Relaxed surfaces of RbNa2Li9Si12O30 (C2/m)

Miller indices refer to the conventional cell with roughly a = 15.1 Å, b = 9.0 Å, c = 10.0 Å, beta = 101.4°. A slab's termination, or an adsorbate's site, needn't be the most stable one. Unless it was free, the lattice is the bulk crystal's, which may come from another functional.

A (011) slab (36 Li, 8 Na, 120 O, 4 Rb and 48 Si atoms), relaxed in r2SCAN+rVV10 with the first 102 atoms held:
216
Lattice="13.471 0 0 2.228 14.9802 0 0 0 30.7478" pbc="T T F"
O 5.245 1.785 12.355
O 11.2 1.829 12.404
O 5.986 6.75 12.353
O 11.896 6.815 12.395
O 6.713 11.759 12.359
O 12.69 11.82 12.405
Si 3.364 4.563 12.489
Si 4.112 9.573 12.499
Si 4.846 14.555 12.506
Si 10.183 3.082 12.765
O 11.18 4.389 12.842
Si 10.91 8.072 12.77
O 11.921 9.377 12.838
Si 11.657 13.053 12.763
O 12.648 14.359 12.793
O 1.179 0.125 13.107
O 1.921 5.054 13.116
O 2.664 10.106 13.108
Li 5.455 0.19 13.467
Li 6.201 5.178 13.461
Li 6.947 10.181 13.462
O 4.471 4.437 13.602
O 5.214 9.446 13.617
O 5.951 14.411 13.62
O 7.104 3.501 13.827
O 7.853 8.507 13.809
O 8.589 13.472 13.812
Li 5.374 2.759 13.968
Li 6.12 7.747 13.962
Li 6.856 12.737 13.967
O 9.654 2.884 14.313
O 10.397 7.812 14.322
O 11.14 12.812 14.321
O 13.867 3.548 14.587
O 14.626 8.559 14.636
O 15.354 13.541 14.591
Si 1.392 4.856 14.664
Si 2.147 9.865 14.666
Si 2.894 14.845 14.659
Si 8.211 3.375 14.94
Si 8.957 8.363 14.923
Si 9.691 13.345 14.93
O 13.151 1.123 15.034
O 13.846 6.109 15.025
O 14.584 11.097 15.025
O 5.589 1.188 15.076
O 6.331 6.152 15.074
O 7.091 11.159 15.071
Na 11.16 5.411 15.338
Li 3.726 0.448 15.374
Rb 10.461 0.448 15.374
Li 4.464 5.432 15.371
Li 5.216 10.443 15.377
Na 11.991 10.464 15.41
O 2.589 4.717 15.677
O 8.567 4.778 15.723
O 3.349 9.723 15.674
O 9.305 9.766 15.723
O 4.091 14.687 15.672
O 10 14.753 15.713
Si 13.46 2.53 15.817
Si 14.194 7.513 15.824
Si 14.939 12.5 15.808
Si 6.786 1.03 16.089
Si 7.533 6.01 16.081
O 8.525 7.316 16.112
Si 8.288 11.019 16.084
O 7.797 2.335 16.157
O 9.284 12.327 16.161
O 12.011 3.063 16.426
O 12.754 8.063 16.426
O 13.497 12.992 16.435
Li 2.824 3.139 16.781
Li 3.56 8.128 16.786
Li 4.306 13.116 16.779
O 1.091 2.403 16.936
O 1.827 7.368 16.939
O 2.576 12.374 16.921
O 3.729 1.465 17.127
O 4.465 6.43 17.131
O 5.208 11.439 17.146
Li 1.997 0.705 17.281
Li 2.733 5.694 17.286
Li 3.478 10.697 17.287
O 6.273 0.77 17.64
O 7.016 5.77 17.64
O 7.758 10.821 17.632
O 11.23 6.498 17.91
O 11.971 11.486 17.906
O 10.503 1.517 17.955
Si 11.494 2.823 17.985
Si 12.241 7.803 17.977
Si 12.967 12.794 17.983
Si 4.834 1.32 18.242
Si 5.567 6.303 18.249
O 10.461 4.055 18.343
Si 6.316 11.313 18.258
O 11.95 14.047 18.344
O 2.967 4.116 18.389
O 3.694 9.126 18.395
O 11.255 9.06 18.353
O 4.435 14.09 18.392
O 6.234 2.581 7.853
O 6.938 7.617 7.864
O 7.72 12.564 7.859
O 8.849 3.439 8.632
O 9.558 8.557 8.641
O 10.343 13.405 8.659
Si 7.305 3.484 8.769
Si 8.02 8.52 8.782
Si 8.798 13.481 8.779
O 5.973 0.02 8.974
O 6.703 5.019 8.979
O 7.285 10.005 9.008
Si 5.822 1.626 9.136
Si 6.587 6.607 9.132
Si 7.291 11.638 9.147
Rb 0.866 0.061 9.438
Na 4.729 9.374 9.375
O 5.838 12.011 9.747
O 4.386 1.985 9.755
O 5.157 7.059 9.755
Li 9.028 2.019 10.098
O 6.949 2.411 10.083
Li 9.675 4.2 10.068
Li 9.773 7.042 10.1
O 7.709 7.404 10.071
Li 10.388 9.241 10.123
Li 10.562 12.011 10.076
O 8.418 12.389 10.094
Li 11.155 14.224 10.097
O 10.011 0.571 10.422
O 10.68 5.56 10.454
O 11.485 10.536 10.46
O 13.178 4.795 11.183
O 14.008 9.932 11.156
O 14.715 14.749 11.207
O 3.006 0.605 11.317
O 3.719 5.641 11.328
O 4.511 10.599 11.292
Si 4.007 1.902 11.359
Si 4.756 6.873 11.366
Si 5.481 11.914 11.37
Rb 14.526 7.301 11.538
Si 11.074 0.366 11.591
Si 11.767 5.369 11.601
O 3.842 8.206 11.637
Si 12.561 10.365 11.624
O 3.034 3.157 11.72
O 9.044 3.196 11.66
O 9.768 8.219 11.666
O 4.485 13.157 11.714
O 10.516 13.166 11.658
Li 7.171 2.712 12.046
Li 8.678 12.697 12.049
Li 7.942 7.695 12.061
Na 14.875 12.63 12.204
Na 13.435 2.863 12.3
Na 9.346 12.839 18.535
Na 8.229 2.749 18.584
Li 1.097 3.287 18.598
Li 1.801 8.318 18.625
Li 2.588 13.017 18.645
Rb 8.608 8.484 18.872
O 5.208 2.739 18.993
O 12.694 2.667 19.013
O 13.418 7.639 19.041
O 14.16 12.542 19
O 6.646 12.718 19.044
Si 10.67 5.499 19.11
Si 11.378 10.517 19.149
Si 10.154 0.448 19.191
O 5.811 7.655 19.17
O 4.416 0.308 19.436
Si 4.194 3.94 19.377
Si 4.897 9.01 19.394
O 5.954 10.229 19.432
Si 5.68 13.989 19.392
O 5.128 5.283 19.486
Li 13.027 0.967 19.639
O 9.999 11.038 19.674
Li 14.237 10.864 19.784
O 9.412 6.039 19.916
O 11.501 0.145 20.059
O 9.149 1.194 20.159
O 11.801 5.278 20.278
Li 13.251 6.307 20.259
O 12.533 10.35 20.294
O 1.737 9.367 20.447
Li 12.477 3.634 20.585
Li 13.42 8.72 20.602
O 2.735 13.017 20.647
Li 14.163 13.447 20.581
O 1.089 3.393 20.705
O 3.735 3.742 20.98
O 4.345 8.826 20.956
O 5.209 13.882 20.988
O 1.007 0.668 21.299
Na 4.986 6.617 21.304
Li 10.851 1.37 21.391
Li 10.461 5.965 21.396
Si 2.884 9.314 21.527
Si 3.713 14.083 21.482
Si 2.317 3.893 21.702
Li 12.647 11.372 21.777
Si 0.622 2.174 21.862
O 13.607 7.155 21.898
O 12.546 2.316 22.048
Si 2.338 12.207 22.122
O 2.257 5.453 22.214
O 14.236 12.207 22.15
O 3.044 10.748 22.301
Si 1.518 6.879 22.552
O 2.621 8.057 22.623
O 1.843 2.784 22.838
O 3.254 13.379 22.904

A (011) slab (36 Li, 8 Na, 120 O, 4 Rb and 48 Si atoms), relaxed in r2SCAN+rVV10 with the first 102 atoms held:
216
Lattice="13.471 0 0 2.228 14.9802 0 0 0 30.7478" pbc="T T F"
O 5.245 1.785 12.355
O 11.2 1.829 12.404
O 5.986 6.75 12.353
O 11.896 6.815 12.395
O 6.713 11.759 12.359
O 12.69 11.82 12.405
Si 3.364 4.563 12.489
Si 4.112 9.573 12.499
Si 4.846 14.555 12.506
Si 10.183 3.082 12.765
O 11.18 4.389 12.842
Si 10.91 8.072 12.77
O 11.921 9.377 12.838
Si 11.657 13.053 12.763
O 12.648 14.359 12.793
O 1.179 0.125 13.107
O 1.921 5.054 13.116
O 2.664 10.106 13.108
Li 5.455 0.19 13.467
Li 6.201 5.178 13.461
Li 6.947 10.181 13.462
O 4.471 4.437 13.602
O 5.214 9.446 13.617
O 5.951 14.411 13.62
O 7.104 3.501 13.827
O 7.853 8.507 13.809
O 8.589 13.472 13.812
Li 5.374 2.759 13.968
Li 6.12 7.747 13.962
Li 6.856 12.737 13.967
O 9.654 2.884 14.313
O 10.397 7.812 14.322
O 11.14 12.812 14.321
O 13.867 3.548 14.587
O 14.626 8.559 14.636
O 15.354 13.541 14.591
Si 1.392 4.856 14.664
Si 2.147 9.865 14.666
Si 2.894 14.845 14.659
Si 8.211 3.375 14.94
Si 8.957 8.363 14.923
Si 9.691 13.345 14.93
O 13.151 1.123 15.034
O 13.846 6.109 15.025
O 14.584 11.097 15.025
O 5.589 1.188 15.076
O 6.331 6.152 15.074
O 7.091 11.159 15.071
Na 11.16 5.411 15.338
Li 3.726 0.448 15.374
Rb 10.461 0.448 15.374
Li 4.464 5.432 15.371
Li 5.216 10.443 15.377
Na 11.991 10.464 15.41
O 2.589 4.717 15.677
O 8.567 4.778 15.723
O 3.349 9.723 15.674
O 9.305 9.766 15.723
O 4.091 14.687 15.672
O 10 14.753 15.713
Si 13.46 2.53 15.817
Si 14.194 7.513 15.824
Si 14.939 12.5 15.808
Si 6.786 1.03 16.089
Si 7.533 6.01 16.081
O 8.525 7.316 16.112
Si 8.288 11.019 16.084
O 7.797 2.335 16.157
O 9.284 12.327 16.161
O 12.011 3.063 16.426
O 12.754 8.063 16.426
O 13.497 12.992 16.435
Li 2.824 3.139 16.781
Li 3.56 8.128 16.786
Li 4.306 13.116 16.779
O 1.091 2.403 16.936
O 1.827 7.368 16.939
O 2.576 12.374 16.921
O 3.729 1.465 17.127
O 4.465 6.43 17.131
O 5.208 11.439 17.146
Li 1.997 0.705 17.281
Li 2.733 5.694 17.286
Li 3.478 10.697 17.287
O 6.273 0.77 17.64
O 7.016 5.77 17.64
O 7.758 10.821 17.632
O 11.23 6.498 17.91
O 11.971 11.486 17.906
O 10.503 1.517 17.955
Si 11.494 2.823 17.985
Si 12.241 7.803 17.977
Si 12.967 12.794 17.983
Si 4.834 1.32 18.242
Si 5.567 6.303 18.249
O 10.461 4.055 18.343
Si 6.316 11.313 18.258
O 11.95 14.047 18.344
O 2.967 4.116 18.389
O 3.694 9.126 18.395
O 11.255 9.06 18.353
O 4.435 14.09 18.392
O 6.234 2.58 7.853
O 6.939 7.616 7.865
O 7.721 12.563 7.859
O 8.849 3.438 8.632
O 9.559 8.555 8.641
O 10.343 13.404 8.659
Si 7.305 3.483 8.77
Si 8.021 8.519 8.782
Si 8.799 13.48 8.779
O 5.974 0.019 8.974
O 6.704 5.018 8.98
O 7.286 10.004 9.008
Si 5.822 1.624 9.136
Si 6.587 6.607 9.132
Si 7.292 11.637 9.147
Rb 0.874 0.051 9.44
Na 4.733 9.374 9.377
O 5.838 12.011 9.747
O 4.387 1.984 9.755
O 5.158 7.058 9.755
Li 9.029 2.018 10.097
O 6.95 2.409 10.083
Li 9.677 4.197 10.068
Li 9.773 7.042 10.1
O 7.71 7.403 10.071
Li 10.389 9.239 10.121
Li 10.56 12.011 10.077
O 8.419 12.389 10.094
Li 11.156 14.223 10.096
O 10.015 0.569 10.42
O 10.684 5.559 10.451
O 11.485 10.536 10.46
O 13.178 4.794 11.185
O 14.007 9.933 11.156
O 14.715 14.748 11.208
O 3.006 0.605 11.317
O 3.719 5.641 11.328
O 4.51 10.599 11.292
Si 4.007 1.902 11.359
Si 4.756 6.873 11.366
Si 5.481 11.914 11.371
Si 11.073 0.366 11.593
Si 11.767 5.37 11.604
Rb 14.529 7.306 11.552
O 3.843 8.207 11.635
Si 12.56 10.365 11.626
O 3.034 3.158 11.719
O 9.046 3.195 11.658
O 9.769 8.218 11.664
O 4.485 13.158 11.713
O 10.518 13.167 11.657
Li 7.17 2.712 12.048
Li 7.941 7.695 12.063
Li 8.677 12.698 12.051
Na 14.876 12.628 12.214
Na 13.44 2.863 12.306
Na 9.34 12.842 18.542
Na 8.225 2.755 18.595
Li 1.097 3.286 18.601
Li 1.801 8.32 18.628
Li 2.589 13.018 18.647
Rb 8.605 8.487 18.892
O 5.21 2.74 18.99
O 12.695 2.666 19.011
O 13.419 7.64 19.04
O 14.16 12.543 18.999
O 6.647 12.719 19.042
Si 10.674 5.499 19.111
Si 11.376 10.517 19.15
Si 10.151 0.448 19.192
O 5.811 7.657 19.164
O 4.415 0.308 19.435
Si 4.195 3.939 19.376
Si 4.898 9.008 19.395
O 5.952 10.231 19.432
Si 5.68 13.989 19.393
O 5.125 5.284 19.485
Li 13.022 0.972 19.655
O 9.997 11.039 19.671
Li 14.234 10.865 19.785
O 9.419 6.039 19.918
O 11.496 0.147 20.063
O 9.143 1.194 20.156
O 11.808 5.278 20.276
Li 13.258 6.309 20.264
O 12.53 10.351 20.295
O 1.735 9.373 20.443
Li 12.481 3.636 20.583
Li 13.42 8.719 20.606
O 2.733 13.027 20.648
Li 14.16 13.448 20.582
O 1.092 3.394 20.701
O 3.737 3.74 20.979
O 4.341 8.826 20.954
O 5.209 13.881 20.988
O 1.015 0.674 21.307
Na 4.836 6.583 21.325
Li 10.848 1.373 21.394
Li 10.471 5.971 21.398
Si 2.88 9.316 21.525
Si 3.714 14.087 21.486
Si 2.318 3.903 21.697
Li 12.648 11.368 21.783
Si 0.626 2.181 21.863
O 13.604 7.16 21.899
O 12.548 2.317 22.042
Si 2.337 12.211 22.121
O 14.234 12.211 22.15
O 2.268 5.47 22.186
O 3.042 10.752 22.296
Si 1.507 6.882 22.576
O 2.619 8.06 22.618
O 1.84 2.802 22.84
O 3.254 13.38 22.906
